Relaxed structures: AlAs/In0.125Al0.625Ga0.25As on In0.375Al0.625As(110)

Each layer is strained to the substrate's lattice, and an alloy is one quasirandom cell.

Bulk In0.125Al0.625Ga0.25As, strained in its (110) plane (10 Al, 16 As, 4 Ga and 2 In atoms), relaxed in r2SCAN+rVV10:
32
Lattice="8.235 0 0 0 11.646 0 0 0 7.9998" pbc="T T T"
As 6.079 10.197 0.911
Al 4.101 0.004 0.986
As 2.059 4.354 0.987
As 6.175 4.378 1
Al 0.013 5.786 0.984
Al 4.103 5.788 0.979
As 2.158 10.114 1.004
In 0.018 11.644 0.988
As 4.119 1.469 2.997
Al 2.072 2.92 3.017
Al 6.164 2.924 3.015
As 0.098 7.206 2.997
As 4.014 7.181 3.007
Al 2.073 8.702 3.02
In 6.161 8.683 3.018
As 0.001 1.551 3.087
Ga 0.013 0.026 5.018
Ga 4.107 0.02 5.018
As 2.074 4.376 5.014
As 6.163 4.399 5
Ga 0.013 5.796 5.018
Al 4.105 5.792 5.014
As 2.058 10.206 5.002
As 6.18 10.282 5.079
As 0.007 1.575 6.917
As 4.105 1.493 7.008
Al 2.07 2.92 6.985
Al 6.161 2.929 6.985
As 0.002 7.291 7.003
As 4.116 7.269 6.983
Al 2.075 8.709 6.983
Ga 6.162 8.709 6.975

A superlattice of the two layers (52 Al, 64 As, 8 Ga and 4 In atoms), relaxed in r2SCAN:
128
Lattice="8.235 0 0 0 11.646 0 0 0 31.7865" pbc="T T T"
As 2.061 4.402 0.974
As 6.175 4.393 0.965
Al 4.121 5.824 0.969
Al 8.233 5.819 0.965
As 2.059 10.209 0.964
As 6.177 10.211 1
Al 0 11.626 0.993
Al 4.118 11.632 0.971
As 4.117 1.479 2.943
Al 2.06 2.908 2.945
Al 6.176 2.906 2.942
As 0 7.301 2.944
As 4.118 7.301 2.947
Al 2.06 8.725 2.942
As 0.001 1.482 2.951
Al 6.176 8.723 2.96
As 2.059 4.389 4.921
As 6.176 4.389 4.919
Al 0.001 5.814 4.919
Al 4.117 5.813 4.92
As 2.059 10.211 4.919
As 6.177 10.214 4.926
Al 0.001 11.639 4.92
Al 4.117 11.639 4.921
As 0.001 1.48 6.888
As 4.117 1.478 6.897
Al 2.059 2.903 6.894
Al 6.176 2.903 6.895
As 0 7.299 6.897
As 4.118 7.299 6.894
Al 2.06 8.725 6.896
Al 6.176 8.724 6.895
As 2.06 4.388 8.869
As 6.175 4.388 8.872
Al 0.001 5.814 8.874
Al 4.117 5.815 8.869
As 2.059 10.211 8.872
As 6.176 10.214 8.862
Al 0.001 11.636 8.853
Al 4.117 11.638 8.872
As 0.001 1.474 10.82
Al 2.058 2.901 10.841
Al 6.176 2.899 10.846
As 0 7.302 10.85
As 4.118 7.309 10.837
Al 6.177 8.728 10.832
As 4.116 1.473 10.853
Al 2.058 8.729 10.852
As 2.063 4.405 12.801
As 6.17 4.398 12.813
Al 4.118 5.814 12.801
Al 8.233 5.819 12.828
As 2.057 10.203 12.841
As 6.177 10.204 12.806
Al 4.118 11.631 12.83
Al 8.233 11.634 12.788
As 0.001 1.566 14.671
As 4.109 1.482 14.802
Al 2.07 2.921 14.767
Al 6.16 2.925 14.793
As 4.117 7.252 14.798
As 8.233 7.285 14.824
Al 2.074 8.69 14.805
Al 6.159 8.693 14.762
As 6.074 10.197 16.681
In 0.019 -0.001 16.771
Al 4.099 0.008 16.789
As 2.057 4.334 16.785
As 6.175 4.368 16.808
Al 0.016 5.772 16.791
Al 4.099 5.77 16.785
As 2.16 10.111 16.813
As 4.117 1.465 18.8
Al 2.071 2.911 18.817
Al 6.162 2.916 18.82
As 0.099 7.197 18.798
As 4.014 7.171 18.807
Al 2.074 8.694 18.824
In 6.161 8.678 18.8
As 8.234 1.544 18.881
Ga 0.012 0.02 20.817
Ga 4.105 0.012 20.816
As 2.073 4.368 20.812
As 6.162 4.391 20.802
Ga 0.013 5.788 20.818
Al 4.105 5.784 20.816
As 2.057 10.198 20.803
As 6.178 10.272 20.872
As 0.006 1.566 22.723
As 4.106 1.486 22.804
Al 2.07 2.913 22.785
Al 6.161 2.922 22.785
As 0.003 7.284 22.801
As 4.114 7.26 22.785
Al 2.075 8.7 22.781
Ga 6.162 8.703 22.775
As 6.079 10.19 24.716
Al 4.101 0 24.781
As 2.058 4.347 24.786
As 6.176 4.372 24.796
Al 0.013 5.778 24.776
Al 4.103 5.778 24.779
As 2.16 10.108 24.798
In 0.019 11.639 24.805
As 4.12 1.47 26.784
Al 2.073 2.918 26.817
Al 6.164 2.922 26.811
As 0.1 7.196 26.786
As 4.014 7.164 26.811
Al 2.076 8.691 26.81
In 6.161 8.673 26.828
As 0 1.553 26.91
Ga 0.015 0.026 28.847
Ga 4.105 0.021 28.801
As 2.071 4.354 28.826
As 6.168 4.385 28.801
Ga 0.017 5.785 28.804
Al 4.105 5.785 28.827
As 2.058 10.207 28.776
As 6.178 10.285 28.888
As 0.005 1.484 30.832
As 4.114 1.485 30.792
Al 2.057 2.895 30.804
Al 6.18 2.901 30.778
As 0.005 7.3 30.768
As 4.116 7.308 30.774
Al 2.06 8.735 30.764
Ga 6.178 8.736 30.801
